Relaxed structures: P63/mmc V2AlC(0001) on P63/mmc Zn(0001)

7 cells of V2AlC(0001) on 9 of Zn(0001), with [41-50] along [11-20]; the film is strained by +3.5% and +3.5% in the plane and −2.2% along its normal. The learned potential PET-MAD placed the film on the substrate, for up to three pairs of terminations. DFT then relaxed up to 6 Å on each side of the interface, with the rest of the substrate held and the rest of the film rigid, and the same atoms of each slab alone.

The interface (14 Al, 14 C, 28 V and 45 Zn atoms), relaxed in r2SCAN+rVV10:
101
Lattice="7.8833 0 0 -3.9416 6.8271 0 0 0 35.84" pbc="T T F"
Zn 1.306 0.759 6.882
Zn 3.934 0.759 6.882
Zn 6.561 0.759 6.882
Zn -0.008 3.034 6.882
Zn 2.62 3.034 6.882
Zn 5.248 3.034 6.882
Zn -1.322 5.31 6.882
Zn 1.306 5.31 6.882
Zn 3.934 5.31 6.882
Zn -0.005 1.516 9.259
Zn 2.623 1.516 9.259
Zn 5.25 1.516 9.259
Zn -1.319 3.792 9.259
Zn 1.309 3.792 9.259
Zn 3.937 3.792 9.259
Zn -2.633 6.068 9.259
Zn -0.005 6.068 9.259
Zn 2.623 6.068 9.259
Zn 1.314 0.759 11.556
Zn 3.942 0.759 11.556
Zn 6.569 0.759 11.556
Zn 0 3.034 11.556
Zn 2.628 3.034 11.556
Zn 5.255 3.034 11.556
Zn -1.314 5.31 11.556
Zn 1.314 5.31 11.556
Zn 3.942 5.31 11.556
Zn 3.941 3.79 13.74
Zn 2.623 1.541 13.824
Zn 5.255 1.472 13.788
Zn -1.336 3.775 13.825
Zn 1.276 3.813 13.786
Zn -2.592 6.09 13.786
Zn -0.002 6.067 13.809
Zn 2.648 6.056 13.818
Zn -0.001 1.517 13.863
Zn 5.065 2.796 15.973
Zn 2.514 3.318 15.969
Zn 4.231 5.278 15.962
Zn 3.753 0.713 16.117
Zn -1.196 5.163 16.118
Zn 1.368 5.494 16.118
Zn 6.667 0.686 16.16
Zn 1.331 0.886 16.157
Zn -0.113 2.989 16.159
V 5.097 0.548 18.308
V 0.004 1.52 18.341
V 2.845 2.412 18.266
V 5.696 3.531 18.271
V 0.555 4.422 18.307
V 3.298 5.439 18.268
V -1.698 6.421 18.306
C 6.195 1.873 19.346
C 1.159 2.808 19.343
C 3.946 3.795 19.277
C -3.398 6.701 19.342
C 3.399 0.854 19.375
C -1.115 4.792 19.374
C 1.672 5.742 19.373
V 6.757 0.217 20.448
V 1.7 1.189 20.448
V 4.514 2.188 20.427
V -0.554 3.149 20.448
V 2.271 4.106 20.425
V -2.828 5.09 20.426
V 0.006 6.069 20.445
Al 5.073 0.544 22.564
Al 0.005 1.519 22.564
Al 2.821 2.495 22.564
Al 5.636 3.47 22.564
Al 0.568 4.445 22.564
Al 3.384 5.421 22.564
Al -1.684 6.396 22.564
V 6.761 0.218 24.691
V 1.693 1.193 24.691
V 4.508 2.169 24.691
V -0.56 3.144 24.691
V 2.256 4.119 24.691
V -2.812 5.095 24.691
V 0.003 6.07 24.691
C 3.382 0.87 25.776
C 6.197 1.845 25.776
C 1.129 2.82 25.776
C 3.945 3.796 25.776
C -1.123 4.771 25.776
C 1.692 5.746 25.776
C -3.376 6.721 25.776
V 5.074 0.545 26.858
V 0.006 1.52 26.858
V 2.821 2.495 26.858
V 5.637 3.471 26.858
V 0.569 4.446 26.858
V 3.384 5.421 26.858
V -1.683 6.397 26.858
Al 6.763 0.228 29.029
Al 1.695 1.204 29.029
Al 4.511 2.179 29.029
Al -0.557 3.154 29.029
Al 2.259 4.129 29.029
Al -2.809 5.105 29.029
Al 0.006 6.08 29.029

The strained slab of P63/mmc V2AlC(0001) alone (14 Al, 14 C and 28 V atoms), relaxed in r2SCAN+rVV10:
56
Lattice="7.8833 0 0 -3.9416 6.8271 0 0 0 24" pbc="T T F"
V 5.073 0.54 6.654
V 0.005 1.515 6.654
V 2.821 2.49 6.654
V 5.636 3.466 6.654
V 0.568 4.441 6.654
V 3.384 5.416 6.654
V -1.684 6.392 6.654
C 3.383 0.866 7.639
C 6.199 1.841 7.639
C 1.131 2.817 7.639
C 3.946 3.792 7.639
C -1.122 4.767 7.639
C 1.694 5.742 7.639
C -3.374 6.718 7.639
V 6.761 0.217 8.748
V 1.693 1.192 8.748
V 4.509 2.167 8.748
V -0.559 3.143 8.748
V 2.256 4.118 8.748
V -2.811 5.093 8.748
V 0.004 6.069 8.748
Al 5.073 0.541 10.879
Al 0.006 1.516 10.879
Al 2.821 2.491 10.879
Al 5.636 3.466 10.879
Al 0.569 4.442 10.879
Al 3.384 5.417 10.879
Al -1.684 6.392 10.879
V 6.761 0.215 13.007
V 1.693 1.19 13.007
V 4.509 2.165 13.007
V -0.559 3.14 13.007
V 2.256 4.116 13.007
V -2.812 5.091 13.007
V 0.004 6.066 13.007
C 3.382 0.866 14.091
C 6.197 1.841 14.091
C 1.13 2.817 14.091
C 3.945 3.792 14.091
C -1.123 4.767 14.091
C 1.693 5.743 14.091
C -3.375 6.718 14.091
V 5.074 0.541 15.173
V 0.006 1.517 15.173
V 2.822 2.492 15.173
V 5.637 3.467 15.173
V 0.569 4.442 15.173
V 3.385 5.418 15.173
V -1.683 6.393 15.173
Al 6.764 0.225 17.345
Al 1.696 1.2 17.345
Al 4.511 2.175 17.345
Al -0.557 3.151 17.345
Al 2.259 4.126 17.345
Al -2.809 5.101 17.345
Al 0.007 6.077 17.345
